Relaxed structures from a DFT study of CH3CH2OH adsorbed on Rh(111)

They can include metastable forms and reference structures, such as a clean host or a free molecule. Learned potentials proposed many of the starting structures, and made any amorphous part.

A slab (C2H6ORh64), relaxed in rev-vdW-DF2 with the first 32 atoms held:
73
Lattice="10.7803 0 0 -5.3901 9.336 0 0 0 25" pbc="T T F"
Rh 0 1.556 6
Rh 2.695 1.556 6
Rh 5.39 1.556 6
Rh 8.085 1.556 6
Rh -1.347 3.89 6
Rh 1.347 3.89 6
Rh 4.043 3.89 6
Rh 6.738 3.89 6
Rh -2.695 6.224 6
Rh 0 6.224 6
Rh 2.695 6.224 6
Rh 5.39 6.224 6
Rh -4.043 8.558 6
Rh -1.348 8.558 6
Rh 1.348 8.558 6
Rh 4.043 8.558 6
Rh 1.347 0.778 8.2
Rh 4.043 0.778 8.2
Rh 6.738 0.778 8.2
Rh 9.433 0.778 8.2
Rh 0 3.112 8.2
Rh 2.695 3.112 8.2
Rh 5.39 3.112 8.2
Rh 8.085 3.112 8.2
Rh -1.347 5.446 8.2
Rh 1.347 5.446 8.2
Rh 4.043 5.446 8.2
Rh 6.738 5.446 8.2
Rh -2.695 7.78 8.2
Rh 0 7.78 8.2
Rh 2.695 7.78 8.2
Rh 5.39 7.78 8.2
Rh 2.69 0.002 10.364
Rh 5.383 0.001 10.364
Rh 8.08 0.003 10.365
Rh 10.777 0.001 10.365
Rh 1.342 2.338 10.366
Rh 4.037 2.337 10.366
Rh 6.733 2.337 10.361
Rh 9.426 2.336 10.361
Rh -2.701 4.677 10.381
Rh -0.008 4.673 10.364
Rh 2.689 4.671 10.366
Rh 5.386 4.671 10.363
Rh -1.363 7 10.386
Rh 1.339 7.005 10.365
Rh 4.038 7.005 10.362
Rh 6.737 7 10.381
Rh -0.011 1.563 12.53
Rh 2.689 1.565 12.531
Rh 5.383 1.562 12.533
Rh 8.077 1.56 12.533
Rh -1.345 3.879 12.526
Rh 1.34 3.894 12.534
Rh 4.035 3.894 12.533
Rh 6.723 3.882 12.524
Rh 0.006 6.227 12.529
Rh 2.687 6.229 12.531
Rh 5.366 6.225 12.526
Rh -4.058 8.582 12.53
Rh -1.347 8.575 12.525
Rh 1.342 8.563 12.532
Rh 4.031 8.563 12.531
Rh -2.702 6.236 12.604
O -2.684 6.047 14.849
H -2.591 5.071 14.869
H -3.835 8.476 14.954
H 6.014 6.144 15.107
C 6.936 6.428 15.652
C -3.788 7.912 15.907
H -2.86 8.194 16.423
H -4.651 8.22 16.514
H 6.983 5.853 16.59

A slab (C2H6ORh64), relaxed in rev-vdW-DF2 with the first 32 atoms held:
73
Lattice="10.7803 0 0 -5.3901 9.336 0 0 0 25" pbc="T T F"
Rh 0 1.556 6
Rh 2.695 1.556 6
Rh 5.39 1.556 6
Rh 8.085 1.556 6
Rh -1.347 3.89 6
Rh 1.347 3.89 6
Rh 4.043 3.89 6
Rh 6.738 3.89 6
Rh -2.695 6.224 6
Rh 0 6.224 6
Rh 2.695 6.224 6
Rh 5.39 6.224 6
Rh -4.043 8.558 6
Rh -1.348 8.558 6
Rh 1.348 8.558 6
Rh 4.043 8.558 6
Rh 1.347 0.778 8.2
Rh 4.043 0.778 8.2
Rh 6.738 0.778 8.2
Rh 9.433 0.778 8.2
Rh 0 3.112 8.2
Rh 2.695 3.112 8.2
Rh 5.39 3.112 8.2
Rh 8.085 3.112 8.2
Rh -1.347 5.446 8.2
Rh 1.347 5.446 8.2
Rh 4.043 5.446 8.2
Rh 6.738 5.446 8.2
Rh -2.695 7.78 8.2
Rh 0 7.78 8.2
Rh 2.695 7.78 8.2
Rh 5.39 7.78 8.2
Rh 2.688 0.003 10.361
Rh 5.384 0.003 10.365
Rh 8.079 0.003 10.366
Rh 10.776 0.002 10.36
Rh 1.341 2.343 10.382
Rh 4.035 2.337 10.363
Rh 6.732 2.337 10.366
Rh 9.429 2.339 10.364
Rh -2.698 4.671 10.364
Rh 0.003 4.666 10.386
Rh 2.683 4.666 10.382
Rh 5.383 4.672 10.363
Rh -1.351 7.003 10.364
Rh 1.342 7.003 10.364
Rh 4.036 7.003 10.365
Rh 6.733 7.005 10.365
Rh -0.016 1.548 12.524
Rh 2.696 1.545 12.527
Rh 5.383 1.56 12.534
Rh 8.077 1.56 12.533
Rh -1.37 3.893 12.529
Rh 4.051 3.892 12.525
Rh 6.729 3.895 12.531
Rh -2.706 6.23 12.532
Rh -0.017 6.245 12.528
Rh 2.693 6.244 12.527
Rh 5.385 6.229 12.531
Rh -4.051 8.562 12.533
Rh -1.358 8.564 12.531
Rh 1.339 8.567 12.531
Rh 4.037 8.566 12.532
Rh 1.341 3.902 12.603
O 1.284 3.722 14.849
H 1.162 2.749 14.871
H 2.512 6.116 14.955
H 3.365 3.756 15.13
C 2.447 4.072 15.662
C 2.434 5.558 15.91
H 1.508 5.872 16.412
H 3.297 5.843 16.528
H 2.369 3.504 16.604

A slab (C2H6ORh64), relaxed in rev-vdW-DF2 with the first 32 atoms held:
73
Lattice="10.7803 0 0 -5.3901 9.336 0 0 0 25" pbc="T T F"
Rh 0 1.556 6
Rh 2.695 1.556 6
Rh 5.39 1.556 6
Rh 8.085 1.556 6
Rh -1.347 3.89 6
Rh 1.347 3.89 6
Rh 4.043 3.89 6
Rh 6.738 3.89 6
Rh -2.695 6.224 6
Rh 0 6.224 6
Rh 2.695 6.224 6
Rh 5.39 6.224 6
Rh -4.043 8.558 6
Rh -1.348 8.558 6
Rh 1.348 8.558 6
Rh 4.043 8.558 6
Rh 1.347 0.778 8.2
Rh 4.043 0.778 8.2
Rh 6.738 0.778 8.2
Rh 9.433 0.778 8.2
Rh 0 3.112 8.2
Rh 2.695 3.112 8.2
Rh 5.39 3.112 8.2
Rh 8.085 3.112 8.2
Rh -1.347 5.446 8.2
Rh 1.347 5.446 8.2
Rh 4.043 5.446 8.2
Rh 6.738 5.446 8.2
Rh -2.695 7.78 8.2
Rh 0 7.78 8.2
Rh 2.695 7.78 8.2
Rh 5.39 7.78 8.2
Rh 2.687 0.004 10.365
Rh 5.384 0.003 10.366
Rh 8.081 0.004 10.364
Rh 10.774 0.009 10.381
Rh -1.347 2.333 10.382
Rh 1.334 2.331 10.385
Rh 4.034 2.337 10.365
Rh 6.733 2.338 10.361
Rh -0.006 4.669 10.365
Rh 2.689 4.67 10.364
Rh 5.385 4.671 10.364
Rh 8.08 4.67 10.362
Rh -1.353 7.006 10.365
Rh 1.341 7.006 10.366
Rh 4.038 7.004 10.359
Rh 6.731 7.007 10.365
Rh 2.705 1.558 12.527
Rh 5.383 1.561 12.531
Rh 8.058 1.556 12.527
Rh -1.366 3.91 12.527
Rh 1.348 3.908 12.527
Rh 4.038 3.896 12.531
Rh 6.727 3.895 12.532
Rh -2.705 6.228 12.531
Rh -0.009 6.233 12.532
Rh 2.689 6.231 12.532
Rh 5.381 6.229 12.532
Rh -4.043 8.551 12.53
Rh -1.354 8.561 12.533
Rh 1.339 8.562 12.535
Rh 4.025 8.552 12.523
Rh -0.004 1.567 12.604
O -0.137 1.435 14.85
H 9.865 0.838 14.874
H 1.329 3.683 14.964
H -1.147 3.256 15.121
C -0.42 2.617 15.66
C 0.874 3.346 15.917
H 1.6 2.702 16.432
H 0.685 4.241 16.526
H -0.882 2.269 16.598

A slab (C2H6ORh64), relaxed in rev-vdW-DF2 with the first 32 atoms held:
73
Lattice="10.7803 0 0 -5.3901 9.336 0 0 0 25" pbc="T T F"
Rh 0 1.556 6
Rh 2.695 1.556 6
Rh 5.39 1.556 6
Rh 8.085 1.556 6
Rh -1.347 3.89 6
Rh 1.347 3.89 6
Rh 4.043 3.89 6
Rh 6.738 3.89 6
Rh -2.695 6.224 6
Rh 0 6.224 6
Rh 2.695 6.224 6
Rh 5.39 6.224 6
Rh -4.043 8.558 6
Rh -1.348 8.558 6
Rh 1.348 8.558 6
Rh 4.043 8.558 6
Rh 1.347 0.778 8.2
Rh 4.043 0.778 8.2
Rh 6.738 0.778 8.2
Rh 9.433 0.778 8.2
Rh 0 3.112 8.2
Rh 2.695 3.112 8.2
Rh 5.39 3.112 8.2
Rh 8.085 3.112 8.2
Rh -1.347 5.446 8.2
Rh 1.347 5.446 8.2
Rh 4.043 5.446 8.2
Rh 6.738 5.446 8.2
Rh -2.695 7.78 8.2
Rh 0 7.78 8.2
Rh 2.695 7.78 8.2
Rh 5.39 7.78 8.2
Rh 2.69 0.003 10.366
Rh 5.386 0.002 10.363
Rh 8.08 0.002 10.364
Rh 10.774 0.002 10.363
Rh 1.343 2.339 10.364
Rh 4.036 2.336 10.361
Rh 6.732 2.338 10.366
Rh 9.427 2.338 10.366
Rh -0.004 4.672 10.365
Rh 2.69 4.677 10.382
Rh 5.382 4.672 10.364
Rh 8.079 4.671 10.366
Rh -1.351 7.005 10.364
Rh 1.349 7 10.384
Rh 4.03 7 10.383
Rh 6.731 7.007 10.362
Rh -0.008 1.561 12.533
Rh 2.687 1.561 12.533
Rh 5.38 1.562 12.531
Rh 8.078 1.563 12.532
Rh -1.356 3.893 12.532
Rh 1.334 3.886 12.527
Rh 4.047 3.882 12.526
Rh 6.731 3.894 12.535
Rh -2.704 6.23 12.531
Rh -0.025 6.228 12.529
Rh 5.4 6.225 12.527
Rh -4.049 8.563 12.533
Rh -1.358 8.565 12.532
Rh 1.329 8.579 12.525
Rh 4.042 8.575 12.524
Rh 2.685 6.234 12.601
O 2.74 6.135 14.825
H 3.554 5.602 14.948
H 3.681 7.976 15.185
H 1.914 7.895 15.423
C 2.86 7.363 15.602
C 3.075 7.045 17.065
H 4.023 6.507 17.22
H 2.252 6.434 17.46
H 3.125 7.98 17.642

A slab (C2H6ORh64), relaxed in rev-vdW-DF2 with the first 32 atoms held:
73
Lattice="10.7803 0 0 -5.3901 9.336 0 0 0 25" pbc="T T F"
Rh 0 1.556 6
Rh 2.695 1.556 6
Rh 5.39 1.556 6
Rh 8.085 1.556 6
Rh -1.347 3.89 6
Rh 1.347 3.89 6
Rh 4.043 3.89 6
Rh 6.738 3.89 6
Rh -2.695 6.224 6
Rh 0 6.224 6
Rh 2.695 6.224 6
Rh 5.39 6.224 6
Rh -4.043 8.558 6
Rh -1.348 8.558 6
Rh 1.348 8.558 6
Rh 4.043 8.558 6
Rh 1.347 0.778 8.2
Rh 4.043 0.778 8.2
Rh 6.738 0.778 8.2
Rh 9.433 0.778 8.2
Rh 0 3.112 8.2
Rh 2.695 3.112 8.2
Rh 5.39 3.112 8.2
Rh 8.085 3.112 8.2
Rh -1.347 5.446 8.2
Rh 1.347 5.446 8.2
Rh 4.043 5.446 8.2
Rh 6.738 5.446 8.2
Rh -2.695 7.78 8.2
Rh 0 7.78 8.2
Rh 2.695 7.78 8.2
Rh 5.39 7.78 8.2
Rh 2.691 0.012 10.383
Rh 5.383 0.005 10.363
Rh 8.079 0.003 10.366
Rh 10.776 0.004 10.364
Rh 1.346 2.335 10.381
Rh 4.028 2.332 10.386
Rh 6.73 2.338 10.364
Rh 9.429 2.338 10.362
Rh -0.006 4.67 10.361
Rh 2.689 4.669 10.364
Rh 5.383 4.67 10.363
Rh 8.08 4.671 10.365
Rh -1.354 7.006 10.363
Rh 1.342 7.006 10.366
Rh 4.036 7.006 10.366
Rh 6.733 7.008 10.364
Rh -0.026 1.562 12.528
Rh 5.401 1.559 12.527
Rh 8.079 1.562 12.531
Rh -1.357 3.896 12.533
Rh 1.331 3.911 12.526
Rh 4.04 3.906 12.525
Rh 6.731 3.896 12.532
Rh -2.702 6.226 12.531
Rh -0.008 6.227 12.531
Rh 2.687 6.23 12.533
Rh 5.382 6.228 12.532
Rh -1.344 8.549 12.524
Rh -4.06 8.553 12.527
Rh 1.342 8.561 12.533
Rh 4.032 8.562 12.532
Rh 2.693 1.557 12.603
O 2.679 1.71 14.83
H 1.812 2.108 15.047
H -3.978 8.588 14.987
H 3.777 0.049 15.254
C 2.947 0.594 15.73
C -3.647 9.042 15.941
H 0.895 0.264 16.369
H -3.393 8.221 16.629
H 3.309 1.025 16.678
